Relaxed structures from a DFT study of N on O's site in amorphous Ga-Zn oxide (Ga:Zn = 2:1)

They can include metastable forms and reference structures, such as a clean host or a free molecule. Learned potentials proposed many of the starting structures, and made any amorphous part.

A periodic cell (Ga48NO95Zn24, charge -1), relaxed in HSE06:
168
Lattice="12.8389 0 0 0 12.8389 0 0 0 12.8389" pbc="T T T"
O 1.356 4.018 0.081
Zn 9.237 7.839 0.099
O 11.203 10.754 0.196
Ga 12.376 3.961 0.263
Zn 4.431 8.184 0.309
O 11.825 2.18 0.375
O 0.704 12.517 0.366
O 5.271 12.155 0.494
O 5.885 9.474 0.678
O 6.885 4.59 0.804
O 4.861 6.359 0.784
Ga 10.075 1.394 0.879
Zn 2.826 2.878 0.884
Zn 3.402 11.299 0.866
O 9.234 12.505 0.941
Ga 7.229 2.838 1.295
O 7.7 7.566 1.297
O 3.147 9.269 1.271
Ga 12.83 0.985 1.422
Ga 11.861 6.68 1.38
O 10.699 8.084 1.474
O 9.015 2.69 1.673
O 11.627 4.866 1.72
Ga 1.39 8.847 1.661
Ga 11.291 9.822 1.759
Ga 7.331 5.924 2.013
O 1.387 1.937 2.082
O 0.686 7.133 2.098
Ga 6.988 9.046 2.131
O 3.869 3.823 2.299
Ga 4.36 5.611 2.335
O 11.244 0.791 2.401
O 0.194 10.123 2.359
O 7.424 10.841 2.405
Zn 5.809 11.937 2.461
Zn 10.094 4.031 2.648
Ga 8.978 11.776 2.635
O 8.94 5.585 2.838
O 3.874 11.526 2.813
O 6.404 2.397 2.917
Zn 3.935 9.52 3.102
O 10.234 10.538 3.053
O 5.977 5.794 3.247
O 3.198 6.592 3.282
Ga 1.483 6.068 3.407
O 5.674 8.887 3.506
Ga 1.749 2.502 3.745
Ga 4.789 2.963 3.657
O 8.78 0.386 3.8
O 2.163 9.217 3.765
O 1.252 4.327 3.924
O 8.273 8.349 4
Ga 0.945 10.595 4.046
O 5.742 0.061 4.137
Ga 10.504 1.25 4.053
O 3.434 1.716 4.069
Ga 9.168 6.748 4.226
Ga 7.149 1.226 4.265
O 10.225 3.023 4.29
Ga 3.61 12.674 4.292
O 1.666 12.257 4.387
O 10.838 7.482 4.465
Zn 10.45 9.483 4.693
Zn 5.284 5.93 5.026
O 0.893 6.718 5.039
Ga 6.806 8.811 4.96
O 0.689 2.276 5.221
O 4.926 4.001 5.163
O 12.392 10.174 5.161
Zn 2.4 7.988 5.261
O 11.394 0.395 5.356
O 7.37 2.375 5.643
Zn 8.921 3.588 5.603
Ga 12.028 6.784 5.638
Zn 0.454 0.4 5.671
Ga 0.566 4.053 5.707
O 8.755 5.63 5.662
O 3.805 6.833 6.034
O 6.842 10.305 5.993
O 6.473 7.293 6.067
O 3.971 12.174 6.097
O 11.832 5.002 6.168
O 9.837 10.392 6.224
Zn 10.672 11.993 6.506
Zn 5.82 3.23 6.639
O 1.796 9.198 6.592
Ga 0.045 9.539 6.802
Ga 5.439 11.205 6.787
O 1.868 4.285 6.96
Ga 7.976 6.574 7.036
O 11.945 7.933 7.095
Ga 3.092 5.623 7.198
Zn 4.995 7.961 7.191
Zn 8.352 10.015 7.285
O 1.234 0.114 7.401
O 8.929 8.068 7.415
O 9.562 3.4 7.471
O 4.595 9.754 7.484
Ga 3.05 0.066 7.553
Ga 10.918 4.565 7.83
O 3.835 1.616 8.027
O 4.353 4.531 7.964
Zn 2.748 9.741 8.065
O 6.032 12.315 8.122
Ga 10.543 7.78 8.279
O 12.792 10.572 8.264
O 6.497 2.949 8.393
Zn 2.919 3.207 8.446
O 10.879 12.29 8.365
O 7.503 5.594 8.458
O 2.228 6.511 8.566
Ga 8.282 2.975 8.749
O 12.475 4.101 8.654
Zn 5.59 1.3 8.833
O 10.316 6.032 8.813
O 4.926 7.262 8.963
O 2.824 11.604 8.978
Zn 5.676 5.223 9.108
O 7.973 10.521 9.106
Ga 0.914 12.108 9.097
Ga 0.838 5.436 9.197
O 8.383 1.218 9.455
Ga 11.352 10.827 9.513
Ga 10.061 0.486 9.611
Zn 0.135 2.448 9.635
O 10.476 9.135 9.558
O 11.096 1.982 9.825
Ga 6.58 11.609 9.761
O 1.834 3.954 9.947
O 12.596 6.745 9.943
O 2.648 9.085 9.9
Ga 3.265 7.343 10.021
O 1.146 0.892 10.052
O 8.841 4.002 10.208
O 7.568 7.869 10.157
Ga 8.17 5.875 10.251
Ga 5.817 8.391 10.252
Ga 8.723 9.299 10.26
Ga 3.555 10.595 10.502
O 5.687 0.472 10.597
N 5.448 10.286 10.617
O 0.029 11.232 10.587
O 10.194 11.833 10.718
O 6.457 5.383 10.874
Ga 10.17 3.018 11.027
Ga 11.199 6.048 10.965
O 2.197 6.447 11.269
Zn 7.673 1.018 11.387
O 9.486 6.542 11.439
O 4.589 7.646 11.364
O 11.423 4.256 11.511
Zn 0.684 7.678 11.538
Ga 2.436 4.665 11.578
O 7.6 11.816 11.605
Zn 1.932 0.41 11.735
O 2.795 11.447 11.9
O 9.417 1.685 12.001
O 4.073 4.084 12.074
O 8.873 9.565 12.077
Ga 5.037 0.898 12.304
Ga 9.469 11.335 12.318
Ga 5.519 5.142 12.389
Ga 6.191 10.829 12.354
Ga 0.111 10.943 12.388
O 12.207 6.556 12.461
O 3.342 1.378 12.646
O 0.726 9.202 12.733
O 6.523 1.879 12.771
